Relaxed surfaces of FeB (Cmcm)

Miller indices refer to the conventional cell with roughly a = 2.9 Å, b = 7.6 Å, c = 2.9 Å. A slab's termination, or an adsorbate's site, needn't be the most stable one. Unless it was free, the lattice is the bulk crystal's, which may come from another functional.

A (111) slab with H added as an adsorbate (B30Fe30H, net moment 46.5 μB), relaxed in RPBE with the first 30 atoms held:
61
Lattice="-5.1207 4.0236 0 -7.0921 -4.0236 0 0 0 22.8903" pbc="T T F"
B -11.14 -0.257 5.89
B -7.069 -0.257 5.89
B -2.998 -0.257 5.89
Fe -6.071 -2.179 6.104
Fe -7.12 1.845 6.104
Fe -3.049 1.845 6.104
B -8.086 -1.629 6.302
B -4.015 -1.629 6.302
B -5.065 2.395 6.302
Fe -9.13 0.208 6.447
Fe -5.059 0.208 6.447
Fe -0.988 0.208 6.447
B -7.171 -2.433 7.799
B -8.221 1.591 7.799
B -4.15 1.591 7.799
Fe -11.202 -0.297 8.038
Fe -7.131 -0.297 8.038
Fe -3.06 -0.297 8.038
Fe -9.166 -1.896 8.374
Fe -5.095 -1.896 8.374
Fe -6.145 2.128 8.374
B -9.168 0.247 8.55
B -5.097 0.247 8.55
B -1.026 0.247 8.55
B -8.182 -0.569 9.85
B -4.111 -0.569 9.85
B -5.161 3.455 9.85
Fe -7.134 -2.436 9.951
Fe -8.184 1.588 9.951
Fe -4.113 1.588 9.951
Fe -10.197 -0.056 10.437
Fe -6.128 -0.063 10.437
Fe -2.059 -0.057 10.435
B -9.152 -1.927 10.54
B -5.078 -1.927 10.542
B -6.141 2.097 10.545
B -8.17 -2.746 11.837
B -9.212 1.28 11.841
B -5.153 1.275 11.829
Fe -8.168 -0.601 12.012
Fe -4.101 -0.603 12.015
Fe -5.149 3.421 12.006
Fe -6.14 -2.199 12.346
Fe -7.178 1.813 12.398
Fe -3.114 1.82 12.352
B -10.165 -0.067 12.582
B -6.097 -0.063 12.597
B -2.017 -0.072 12.588
Fe -8.196 -2.698 13.935
Fe -9.283 1.326 13.933
Fe -5.127 1.32 13.928
B -9.239 -0.862 14.073
B -5.175 -0.868 14.07
B -6.232 3.156 14.064
Fe -11.258 -0.319 14.275
Fe -7.193 -0.315 14.31
Fe -3.125 -0.303 14.276
B -6.206 -2.229 14.501
B -3.146 1.794 14.508
B -7.25 1.814 14.579
H -7.13 0.996 15.566

A (111) slab with H added as an adsorbate (B30Fe30H, net moment 45.6 μB), relaxed in RPBE with the first 30 atoms held:
61
Lattice="-5.1207 4.0236 0 -7.0921 -4.0236 0 0 0 22.8903" pbc="T T F"
B -11.14 -0.257 5.89
B -7.069 -0.257 5.89
B -2.998 -0.257 5.89
Fe -6.071 -2.179 6.104
Fe -7.12 1.845 6.104
Fe -3.049 1.845 6.104
B -8.086 -1.629 6.302
B -4.015 -1.629 6.302
B -5.065 2.395 6.302
Fe -9.13 0.208 6.447
Fe -5.059 0.208 6.447
Fe -0.988 0.208 6.447
B -7.171 -2.433 7.799
B -8.221 1.591 7.799
B -4.15 1.591 7.799
Fe -11.202 -0.297 8.038
Fe -7.131 -0.297 8.038
Fe -3.06 -0.297 8.038
Fe -9.166 -1.896 8.374
Fe -5.095 -1.896 8.374
Fe -6.145 2.128 8.374
B -9.168 0.247 8.55
B -5.097 0.247 8.55
B -1.026 0.247 8.55
B -8.182 -0.569 9.85
B -4.111 -0.569 9.85
B -5.161 3.455 9.85
Fe -7.134 -2.436 9.951
Fe -8.184 1.588 9.951
Fe -4.113 1.588 9.951
Fe -10.198 -0.061 10.439
Fe -6.128 -0.058 10.439
Fe -2.056 -0.057 10.446
B -9.148 -1.929 10.543
B -5.083 -1.926 10.544
B -6.131 2.097 10.541
B -8.161 -2.737 11.849
B -9.216 1.286 11.843
B -5.147 1.282 11.84
Fe -8.171 -0.598 12.014
Fe -4.098 -0.597 12.017
Fe -5.15 3.426 12.013
Fe -6.132 -2.2 12.367
Fe -7.184 1.828 12.352
Fe -3.11 1.827 12.357
B -10.168 -0.058 12.58
B -6.098 -0.065 12.589
B -2.021 -0.061 12.601
Fe -8.219 -2.71 13.944
Fe -9.251 1.309 13.946
Fe -5.187 1.309 13.939
B -9.26 -0.875 14.043
B -5.175 -0.873 14.051
B -6.231 3.146 14.071
Fe -11.249 -0.371 14.27
Fe -7.197 -0.306 14.291
Fe -3.129 -0.338 14.29
B -6.17 -2.255 14.511
B -7.244 1.776 14.503
B -3.18 1.764 14.498
H -7.216 -2.061 15.312

A (111) slab with CO added as an adsorbate (B30CFe30O, net moment 44.6 μB), relaxed in RPBE with the first 30 atoms held:
62
Lattice="-5.1207 4.0236 0 -7.0921 -4.0236 0 0 0 22.8903" pbc="T T F"
B -11.14 -0.257 5.89
B -7.069 -0.257 5.89
B -2.998 -0.257 5.89
Fe -6.071 -2.179 6.104
Fe -7.12 1.845 6.104
Fe -3.049 1.845 6.104
B -8.086 -1.629 6.302
B -4.015 -1.629 6.302
B -5.065 2.395 6.302
Fe -9.13 0.208 6.447
Fe -5.059 0.208 6.447
Fe -0.988 0.208 6.447
B -7.171 -2.433 7.799
B -8.221 1.591 7.799
B -4.15 1.591 7.799
Fe -11.202 -0.297 8.038
Fe -7.131 -0.297 8.038
Fe -3.06 -0.297 8.038
Fe -9.166 -1.896 8.374
Fe -5.095 -1.896 8.374
Fe -6.145 2.128 8.374
B -9.168 0.247 8.55
B -5.097 0.247 8.55
B -1.026 0.247 8.55
B -8.182 -0.569 9.85
B -4.111 -0.569 9.85
B -5.161 3.455 9.85
Fe -7.134 -2.436 9.951
Fe -8.184 1.588 9.951
Fe -4.113 1.588 9.951
Fe -10.198 -0.058 10.429
Fe -6.127 -0.06 10.437
Fe -2.055 -0.061 10.439
B -9.154 -1.927 10.542
B -5.084 -1.928 10.539
B -6.128 2.097 10.541
B -8.166 -2.747 11.839
B -9.227 1.274 11.833
B -5.152 1.275 11.839
Fe -8.179 -0.605 12.013
Fe -4.097 -0.608 12.01
Fe -5.154 3.416 12.01
Fe -7.187 1.825 12.349
Fe -6.138 -2.216 12.365
Fe -3.124 1.829 12.363
B -10.173 -0.057 12.603
B -6.098 -0.081 12.585
B -2.011 -0.065 12.595
Fe -8.225 -2.682 13.937
Fe -9.223 1.333 13.925
Fe -5.186 1.279 13.93
B -9.248 -0.859 14.049
B -5.17 -0.877 14.107
B -6.184 3.166 14.087
Fe -7.182 -0.323 14.283
Fe -3.106 -0.326 14.282
Fe -11.251 -0.338 14.403
B -6.196 -2.25 14.483
B -7.225 1.787 14.493
B -3.167 1.778 14.499
C -11.31 -0.294 16.181
O -11.337 -0.268 17.339
